Relaxed structures: Pnma CuSbS2(001) on Pmn21 Cu2CdSiS4(010)

2 cells of CuSbS2(001) on 1 of Cu2CdSiS4(010), with [100] along [001]; the film is strained by +3.0% and +0.5% in the plane and −1.2% along its normal. The learned potential PET-MAD placed the film on the substrate, for up to three pairs of terminations. DFT then relaxed up to 6 Å on each side of the interface, with the rest of the substrate held and the rest of the film rigid, and the same atoms of each slab alone.

The interface (8 Cd, 32 Cu, 64 S, 16 Sb and 8 Si atoms), relaxed in r2SCAN+rVV10:
128
Lattice="6.2235 0 0 0 7.5793 0 0 0 67.2" pbc="T T F"
S 0.816 1.709 7.549
S 0.82 5.879 7.547
Cu 2.896 1.845 8.289
Cu 2.897 5.731 8.294
S 4.141 7.578 8.297
Si 0.065 0.003 8.568
Cd 0.116 3.796 8.802
S 3.764 3.788 8.957
S 0.582 0.005 10.675
Cd 3.135 0.001 10.707
Si 3.155 3.791 11.014
S 1.025 3.792 11.183
Cu 0.011 1.859 11.864
Cu 0.01 5.728 11.862
S 3.961 2.068 11.994
S 3.96 5.515 11.992
S 0.84 1.698 14.015
S 0.84 5.881 14.015
Cu 3.109 1.911 14.124
Cu 3.109 5.668 14.124
S 4.133 0 14.855
Si 0.042 0 15.04
Cd 0.018 3.79 15.228
S 3.707 3.79 15.299
S 0.595 0 17.109
Cd 3.13 0 17.18
Si 3.154 3.79 17.368
S 1.022 3.79 17.553
Cu 6.221 1.879 18.284
Cu 6.221 5.7 18.284
S 3.952 2.091 18.393
S 3.952 5.488 18.393
S 0.84 1.698 20.43
S 0.84 5.881 20.43
Cu 3.109 1.911 20.539
Cu 3.109 5.668 20.539
S 4.133 0 21.27
Si 0.042 0 21.455
Cd 0.018 3.79 21.643
S 3.707 3.79 21.714
S 0.595 0 23.524
Cd 3.13 0 23.595
Si 3.154 3.79 23.783
S 1.022 3.79 23.968
Cu 6.221 1.879 24.699
Cu 6.221 5.7 24.699
S 3.952 2.091 24.808
S 3.952 5.488 24.808
S 0.842 1.685 26.84
S 0.842 5.892 26.841
Cu 3.104 1.906 26.947
Cu 3.104 5.67 26.947
S 4.126 7.578 27.665
Si 0.031 7.578 27.883
Cd 0.008 3.788 27.989
S 3.708 3.788 28.091
S 0.571 7.578 29.964
Cd 3.099 7.578 29.971
Si 3.143 3.788 30.158
S 1.009 3.788 30.303
Cu 6.21 1.915 31.12
Cu 6.21 5.662 31.12
S 3.934 2.074 31.167
S 3.935 5.502 31.167
S 0.817 1.868 33.236
S 0.817 5.711 33.236
Cu 3.098 1.928 33.323
Cu 3.098 5.647 33.323
S 3.925 7.578 34.273
S 3.908 3.788 34.417
Sb 0.086 0.002 34.873
Sb 0.098 3.792 34.861
Sb 2.967 1.908 36.67
Sb 2.967 5.695 36.67
S 5.373 1.882 37.184
S 5.373 5.674 37.184
Cu 6.186 3.77 38.217
Cu 6.186 7.56 38.217
S 2.265 0.011 38.301
S 2.265 3.8 38.301
S 5.378 0.008 40.357
Cu 3.074 3.77 40.44
S 5.378 3.798 40.357
Cu 3.074 7.56 40.44
S 2.264 1.878 41.49
S 2.264 5.668 41.49
Sb 6.064 1.933 41.992
Sb 6.064 5.722 41.992
Sb 3.227 3.687 43.791
Sb 3.227 7.477 43.791
S 0.805 3.74 44.291
S 0.805 7.529 44.291
Cu 6.213 1.85 45.34
Cu 6.213 5.639 45.34
S 3.912 1.824 45.425
S 3.912 5.614 45.425
S 0.799 1.826 47.48
S 0.799 5.616 47.48
Cu 3.099 1.846 47.565
Cu 3.099 5.636 47.565
S 3.916 3.738 48.614
S 3.916 7.528 48.614
Sb 0.115 3.689 49.112
Sb 0.115 7.479 49.112
Sb 2.949 1.938 50.911
Sb 2.949 5.728 50.911
S 5.374 1.877 51.41
S 5.374 5.667 51.41
S 2.265 0.011 52.546
S 2.265 3.8 52.546
Cu 6.186 3.77 52.462
Cu 6.186 7.56 52.462
S 5.378 0.008 54.602
S 5.378 3.798 54.602
Cu 3.074 3.77 54.684
Cu 3.074 7.56 54.684
S 2.305 1.881 55.695
S 2.305 5.67 55.695
Sb 6.149 1.899 56.18
Sb 6.149 5.689 56.18
Sb 3.361 0 58.153
Sb 3.361 3.79 58.153
Cu 6.176 1.886 58.916
Cu 6.176 5.676 58.916
S 1.067 3.782 58.962
S 1.067 7.572 58.962
S 4.079 1.893 59.701
S 4.079 5.683 59.701

The strained slab of Pnma CuSbS2(001) alone (16 Cu, 32 S and 16 Sb atoms), relaxed in r2SCAN+rVV10:
64
Lattice="6.2235 0 0 0 7.5793 0 0 0 40.32" pbc="T T F"
S 0.891 1.906 6.895
S 0.891 5.669 6.895
S 4.098 7.575 7.541
Cu 2.984 1.874 7.683
S 4.071 3.786 7.729
Cu 2.985 5.696 7.684
Sb 0.146 7.578 8.411
Sb 0.175 3.788 8.456
Sb 2.995 1.903 10.415
Sb 2.995 5.694 10.416
S 5.376 1.879 10.89
S 5.376 5.674 10.89
Cu 6.147 3.77 11.927
Cu 6.147 7.559 11.927
S 2.226 0.011 12.011
S 2.226 3.8 12.011
S 5.339 0.008 14.067
Cu 3.035 3.77 14.149
S 5.339 3.798 14.067
Cu 3.035 7.559 14.149
S 2.225 1.878 15.2
S 2.225 5.668 15.2
Sb 6.025 1.933 15.701
Sb 6.025 5.722 15.701
Sb 3.188 3.687 17.501
Sb 3.188 7.477 17.501
S 0.766 3.74 18.001
S 0.766 7.529 18.001
Cu 6.174 1.849 19.05
Cu 6.174 5.639 19.05
S 3.873 1.824 19.135
S 3.873 5.614 19.135
S 0.76 1.826 21.19
S 0.76 5.616 21.19
Cu 3.059 1.846 21.275
Cu 3.059 5.636 21.275
S 3.877 3.738 22.324
S 3.877 7.528 22.324
Sb 0.076 3.689 22.822
Sb 0.076 7.478 22.822
Sb 2.91 1.938 24.621
Sb 2.91 5.727 24.621
S 5.335 1.877 25.12
S 5.335 5.667 25.12
Cu 6.147 3.77 26.171
Cu 6.147 7.559 26.171
S 2.226 0.011 26.256
S 2.226 3.8 26.256
S 5.339 0.008 28.311
S 5.339 3.798 28.311
Cu 3.035 3.77 28.394
Cu 3.035 7.559 28.394
S 2.266 1.881 29.405
S 2.266 5.67 29.405
Sb 6.11 1.899 29.89
Sb 6.11 5.689 29.89
Sb 3.322 0 31.863
Sb 3.322 3.79 31.863
Cu 6.137 1.886 32.626
Cu 6.137 5.676 32.626
S 1.028 3.782 32.672
S 1.028 7.572 32.672
S 4.04 1.893 33.411
S 4.04 5.683 33.411

The interface (8 Cd, 32 Cu, 64 S, 16 Sb and 8 Si atoms), relaxed in r2SCAN+rVV10:
128
Lattice="6.2235 0 0 0 7.5793 0 0 0 67.2" pbc="T T F"
S 0.816 1.709 7.369
S 0.82 5.879 7.367
Cu 2.896 1.845 8.108
Cu 2.897 5.731 8.114
S 4.141 7.578 8.117
Si 0.065 0.003 8.388
Cd 0.116 3.796 8.622
S 3.764 3.788 8.777
S 0.582 0.005 10.495
Cd 3.135 0.001 10.526
Si 3.155 3.791 10.834
S 1.025 3.792 11.003
Cu 0.011 1.859 11.684
Cu 0.01 5.728 11.682
S 3.961 2.068 11.814
S 3.96 5.515 11.812
S 0.84 1.698 13.835
S 0.84 5.881 13.835
Cu 3.109 1.911 13.944
Cu 3.109 5.668 13.944
S 4.133 0 14.675
Si 0.042 0 14.86
Cd 0.018 3.79 15.048
S 3.707 3.79 15.119
S 0.595 0 16.929
Cd 3.13 0 17
Si 3.154 3.79 17.188
S 1.022 3.79 17.373
Cu 6.221 1.879 18.104
Cu 6.221 5.7 18.104
S 3.952 2.091 18.213
S 3.952 5.488 18.213
S 0.84 1.698 20.25
S 0.84 5.881 20.25
Cu 3.109 1.911 20.359
Cu 3.109 5.668 20.359
S 4.133 0 21.09
Si 0.042 0 21.275
Cd 0.018 3.79 21.463
S 3.707 3.79 21.534
S 0.595 0 23.344
Cd 3.13 0 23.415
Si 3.154 3.79 23.603
S 1.022 3.79 23.788
Cu 6.221 1.879 24.519
Cu 6.221 5.7 24.519
S 3.952 2.091 24.628
S 3.952 5.488 24.628
S 0.844 1.703 26.65
S 0.845 5.869 26.65
Cu 3.114 1.903 26.773
Cu 3.114 5.667 26.775
S 4.125 7.575 27.511
Si 0.032 7.575 27.647
Cd 0.002 3.786 27.863
S 3.693 3.785 27.931
S 0.637 7.573 29.713
Cd 3.18 7.57 29.893
Si 3.193 3.782 30.029
S 1.031 3.783 30.218
Cu 6.037 1.94 30.461
Cu 6.037 5.627 30.46
S 3.913 2.081 31.072
S 3.914 5.481 31.074
Sb 5.992 7.558 33.425
Sb 6.013 3.768 33.489
S 2.126 7.556 33.74
S 2.115 3.766 33.93
Cu 2.886 5.708 34.85
Cu 2.886 1.826 34.852
S 5.157 1.839 34.986
S 5.157 5.698 34.986
S 2.103 1.84 37.007
S 2.103 5.651 37.005
Cu 6.028 1.873 37.085
Cu 6.029 5.669 37.084
S 5.213 3.771 38.143
S 5.213 7.561 38.143
Sb 2.791 3.722 38.642
Sb 2.791 7.511 38.642
Sb 6.18 1.971 40.44
Sb 6.18 5.76 40.44
S 3.755 1.91 40.939
S 3.755 5.7 40.939
Cu 2.943 0.013 41.991
Cu 2.943 3.803 41.991
S 0.64 0.043 42.075
S 0.64 3.833 42.075
S 3.751 0.041 44.131
S 3.751 3.831 44.131
Cu 6.056 0.013 44.213
Cu 6.056 3.803 44.213
S 0.642 1.911 45.264
S 0.642 5.701 45.264
Sb 3.065 1.966 45.765
Sb 3.065 5.755 45.765
Sb 5.902 3.72 47.565
Sb 5.902 7.51 47.565
S 2.101 3.773 48.064
S 2.101 7.562 48.064
Cu 2.917 1.882 49.114
Cu 2.917 5.672 49.114
S 5.217 1.857 49.199
S 5.217 5.647 49.199
S 2.107 1.859 51.253
Cu 6.031 1.879 51.338
S 2.107 5.649 51.253
Cu 6.031 5.669 51.338
S 5.213 3.771 52.388
S 5.213 7.561 52.388
Sb 2.791 3.722 52.886
Sb 2.791 7.511 52.886
Sb 6.18 1.971 54.684
Sb 6.18 5.76 54.684
S 3.755 1.91 55.183
S 3.755 5.7 55.183
Cu 2.95 0.012 56.212
Cu 2.95 3.802 56.212
S 0.647 0.048 56.302
S 0.647 3.838 56.302
S 3.782 0.032 58.336
S 3.782 3.821 58.336
Cu 6.064 0.023 58.448
Cu 6.064 3.813 58.448
S 0.62 1.917 59.475
S 0.62 5.706 59.475
Sb 2.949 1.928 59.88
Sb 2.949 5.718 59.88

The strained slab of Pnma CuSbS2(001) alone (16 Cu, 32 S and 16 Sb atoms), relaxed in r2SCAN+rVV10:
64
Lattice="6.2235 0 0 0 7.5793 0 0 0 40.32" pbc="T T F"
Sb 6.006 3.762 6.933
Sb 6.006 7.552 6.933
S 2.113 3.76 7.345
S 2.113 7.55 7.345
Cu 2.881 1.866 8.364
Cu 2.881 5.656 8.364
S 5.159 1.867 8.462
S 5.159 5.657 8.462
S 2.094 1.845 10.508
S 2.094 5.635 10.508
Cu 6.018 1.871 10.578
Cu 6.018 5.661 10.578
S 5.202 3.765 11.639
S 5.202 7.555 11.639
Sb 2.78 3.716 12.137
Sb 2.78 7.506 12.137
Sb 6.17 1.965 13.936
Sb 6.17 5.755 13.936
S 3.744 1.905 14.434
S 3.744 5.694 14.434
Cu 2.932 0.007 15.486
Cu 2.932 3.797 15.486
S 0.63 0.038 15.57
S 0.63 3.828 15.57
S 3.741 0.035 17.626
S 3.741 3.825 17.626
Cu 6.045 0.008 17.709
Cu 6.045 3.797 17.709
S 0.631 1.905 18.759
S 0.631 5.695 18.759
Sb 3.055 1.96 19.261
Sb 3.055 5.75 19.261
Sb 5.891 3.714 21.06
Sb 5.891 7.504 21.06
S 2.09 3.767 21.56
S 2.09 7.557 21.56
Cu 2.906 1.877 22.609
Cu 2.906 5.666 22.609
S 5.206 1.852 22.694
S 5.206 5.641 22.694
S 2.096 1.854 24.749
S 2.096 5.643 24.749
Cu 6.02 1.873 24.834
Cu 6.02 5.663 24.834
S 5.202 3.765 25.883
S 5.202 7.555 25.883
Sb 2.78 3.716 26.381
Sb 2.78 7.506 26.381
Sb 6.17 1.965 28.18
Sb 6.17 5.755 28.18
S 3.744 1.905 28.678
S 3.744 5.694 28.678
Cu 2.94 0.007 29.707
Cu 2.94 3.796 29.707
S 0.636 0.042 29.797
S 0.636 3.832 29.797
S 3.771 0.026 31.831
S 3.771 3.816 31.831
Cu 6.053 0.018 31.943
Cu 6.053 3.807 31.943
S 0.609 1.911 32.97
S 0.609 5.701 32.97
Sb 2.938 1.923 33.376
Sb 2.938 5.712 33.376
